Relaxed structures: SnSc6Te10

Biaxial strain was applied to SnSc6Te10 in the (0001) plane. Positive strain is tensile. Indices refer to the conventional cell of the ordered crystal (R-3m). The atoms and the rest of the lattice relaxed, so that the only stress is the imposed one.

SnSc6Te10 (R-3m), relaxed in HSE06+D3 (VASP):
{"group": "R-3m", "cell": {"a": 4.162, "c": 103.645}, "sites": [["Sc", "6c", 0, 0, 0.2342], ["Sc", "6c", 0, 0, 0.2961], ["Sc", "6c", 0, 0, 0.469], ["Sn", "3a", 0, 0, 0], ["Te", "6c", 0, 0, 0.0516], ["Te", "6c", 0, 0, 0.1174], ["Te", "6c", 0, 0, 0.1832], ["Te", "6c", 0, 0, 0.3523], ["Te", "6c", 0, 0, 0.418]]}

SnSc6Te10 (R-3m), -1.5% biaxial strain in the (0001) plane, relaxed in HSE06+D3 (VASP):
{"group": "R-3m", "cell": {"a": 4.1, "c": 104.533}, "sites": [["Sc", "6c", 0, 0, 0.2341], ["Sc", "6c", 0, 0, 0.296], ["Sc", "6c", 0, 0, 0.4691], ["Sn", "3a", 0, 0, 0], ["Te", "6c", 0, 0, 0.0519], ["Te", "6c", 0, 0, 0.1175], ["Te", "6c", 0, 0, 0.1829], ["Te", "6c", 0, 0, 0.3524], ["Te", "6c", 0, 0, 0.4179]]}

SnSc6Te10 (R-3m), -1.5% biaxial strain in the (0001) plane, relaxed in rVV10 (our DFT code):
{"group": "R-3m", "cell": {"a": 4.15, "c": 104.207}, "sites": [["Sc", "6c", 0, 0, 0.2341], ["Sc", "6c", 0, 0, 0.2951], ["Sc", "6c", 0, 0, 0.4695], ["Sn", "3a", 0, 0, 0], ["Te", "6c", 0, 0, 0.0531], ["Te", "6c", 0, 0, 0.1177], ["Te", "6c", 0, 0, 0.1822], ["Te", "6c", 0, 0, 0.3532], ["Te", "6c", 0, 0, 0.4177]]}

SnSc6Te10 (R-3m), -1.5% biaxial strain in the (0001) plane, relaxed in r2SCAN+D3(BJ) (our DFT code):
{"group": "R-3m", "cell": {"a": 4.1, "c": 103.605}, "sites": [["Sc", "6c", 0, 0, 0.2341], ["Sc", "6c", 0, 0, 0.2956], ["Sc", "6c", 0, 0, 0.4693], ["Sn", "3a", 0, 0, 0], ["Te", "6c", 0, 0, 0.0525], ["Te", "6c", 0, 0, 0.1176], ["Te", "6c", 0, 0, 0.1826], ["Te", "6c", 0, 0, 0.3526], ["Te", "6c", 0, 0, 0.4177]]}

SnSc6Te10 (R-3m), +1.5% biaxial strain in the (0001) plane, relaxed in HSE06+D3 (VASP):
{"group": "R-3m", "cell": {"a": 4.225, "c": 102.729}, "sites": [["Sc", "6c", 0, 0, 0.2342], ["Sc", "6c", 0, 0, 0.2962], ["Sc", "6c", 0, 0, 0.469], ["Sn", "3a", 0, 0, 0], ["Te", "6c", 0, 0, 0.0513], ["Te", "6c", 0, 0, 0.1174], ["Te", "6c", 0, 0, 0.1834], ["Te", "6c", 0, 0, 0.3523], ["Te", "6c", 0, 0, 0.4182]]}

SnSc6Te10 (R-3m), +1.5% biaxial strain in the (0001) plane, relaxed in rVV10 (our DFT code):
{"group": "R-3m", "cell": {"a": 4.277, "c": 102.014}, "sites": [["Sc", "6c", 0, 0, 0.2342], ["Sc", "6c", 0, 0, 0.2951], ["Sc", "6c", 0, 0, 0.4696], ["Sn", "3a", 0, 0, 0], ["Te", "6c", 0, 0, 0.0527], ["Te", "6c", 0, 0, 0.1177], ["Te", "6c", 0, 0, 0.1826], ["Te", "6c", 0, 0, 0.3531], ["Te", "6c", 0, 0, 0.4179]]}

SnSc6Te10 (R-3m), +1.5% biaxial strain in the (0001) plane, relaxed in r2SCAN+D3(BJ) (our DFT code):
{"group": "R-3m", "cell": {"a": 4.225, "c": 101.619}, "sites": [["Sc", "6c", 0, 0, 0.2342], ["Sc", "6c", 0, 0, 0.2957], ["Sc", "6c", 0, 0, 0.4692], ["Sn", "3a", 0, 0, 0], ["Te", "6c", 0, 0, 0.052], ["Te", "6c", 0, 0, 0.1175], ["Te", "6c", 0, 0, 0.183], ["Te", "6c", 0, 0, 0.3525], ["Te", "6c", 0, 0, 0.418]]}

SnSc6Te10 (R-3m), +3% biaxial strain in the (0001) plane, relaxed in HSE06+D3 (VASP):
{"group": "R-3m", "cell": {"a": 4.287, "c": 101.773}, "sites": [["Sc", "6c", 0, 0, 0.2343], ["Sc", "6c", 0, 0, 0.2963], ["Sc", "6c", 0, 0, 0.469], ["Sn", "3a", 0, 0, 0], ["Te", "6c", 0, 0, 0.051], ["Te", "6c", 0, 0, 0.1174], ["Te", "6c", 0, 0, 0.1836], ["Te", "6c", 0, 0, 0.3522], ["Te", "6c", 0, 0, 0.4184]]}

SnSc6Te10 (R-3m), +3% biaxial strain in the (0001) plane, relaxed in rVV10 (our DFT code):
{"group": "R-3m", "cell": {"a": 4.34, "c": 100.907}, "sites": [["Sc", "6c", 0, 0, 0.2343], ["Sc", "6c", 0, 0, 0.2951], ["Sc", "6c", 0, 0, 0.4696], ["Sn", "3a", 0, 0, 0], ["Te", "6c", 0, 0, 0.0525], ["Te", "6c", 0, 0, 0.1176], ["Te", "6c", 0, 0, 0.1827], ["Te", "6c", 0, 0, 0.353], ["Te", "6c", 0, 0, 0.418]]}

SnSc6Te10 (R-3m), +3% biaxial strain in the (0001) plane, relaxed in r2SCAN+D3(BJ) (our DFT code):
{"group": "R-3m", "cell": {"a": 4.287, "c": 100.609}, "sites": [["Sc", "6c", 0, 0, 0.2343], ["Sc", "6c", 0, 0, 0.2958], ["Sc", "6c", 0, 0, 0.4693], ["Sn", "3a", 0, 0, 0], ["Te", "6c", 0, 0, 0.0517], ["Te", "6c", 0, 0, 0.1175], ["Te", "6c", 0, 0, 0.1832], ["Te", "6c", 0, 0, 0.3524], ["Te", "6c", 0, 0, 0.4181]]}

SnSc6Te10 (R-3m), +3% biaxial strain in the (0001) plane, other dimensions held, relaxed in HSE06+D3 (VASP):
{"group": "R-3m", "cell": {"a": 4.287, "c": 103.668}, "sites": [["Sc", "6c", 0, 0, 0.2341], ["Sc", "6c", 0, 0, 0.2968], ["Sc", "6c", 0, 0, 0.4687], ["Sn", "3a", 0, 0, 0], ["Te", "6c", 0, 0, 0.0503], ["Te", "6c", 0, 0, 0.1173], ["Te", "6c", 0, 0, 0.1841], ["Te", "6c", 0, 0, 0.352], ["Te", "6c", 0, 0, 0.4188]]}

SnSc6Te10 (R-3m), +3% biaxial strain in the (0001) plane, other dimensions held, relaxed in rVV10 (our DFT code):
{"group": "R-3m", "cell": {"a": 4.34, "c": 103.118}, "sites": [["Sc", "6c", 0, 0, 0.2342], ["Sc", "6c", 0, 0, 0.2955], ["Sc", "6c", 0, 0, 0.4693], ["Sn", "3a", 0, 0, 0], ["Te", "6c", 0, 0, 0.0518], ["Te", "6c", 0, 0, 0.1176], ["Te", "6c", 0, 0, 0.1832], ["Te", "6c", 0, 0, 0.3528], ["Te", "6c", 0, 0, 0.4184]]}

SnSc6Te10 (R-3m), +3% biaxial strain in the (0001) plane, other dimensions held, relaxed in r2SCAN+D3(BJ) (our DFT code):
{"group": "R-3m", "cell": {"a": 4.287, "c": 102.619}, "sites": [["Sc", "6c", 0, 0, 0.2341], ["Sc", "6c", 0, 0, 0.2962], ["Sc", "6c", 0, 0, 0.469], ["Sn", "3a", 0, 0, 0], ["Te", "6c", 0, 0, 0.051], ["Te", "6c", 0, 0, 0.1175], ["Te", "6c", 0, 0, 0.1836], ["Te", "6c", 0, 0, 0.3522], ["Te", "6c", 0, 0, 0.4186]]}
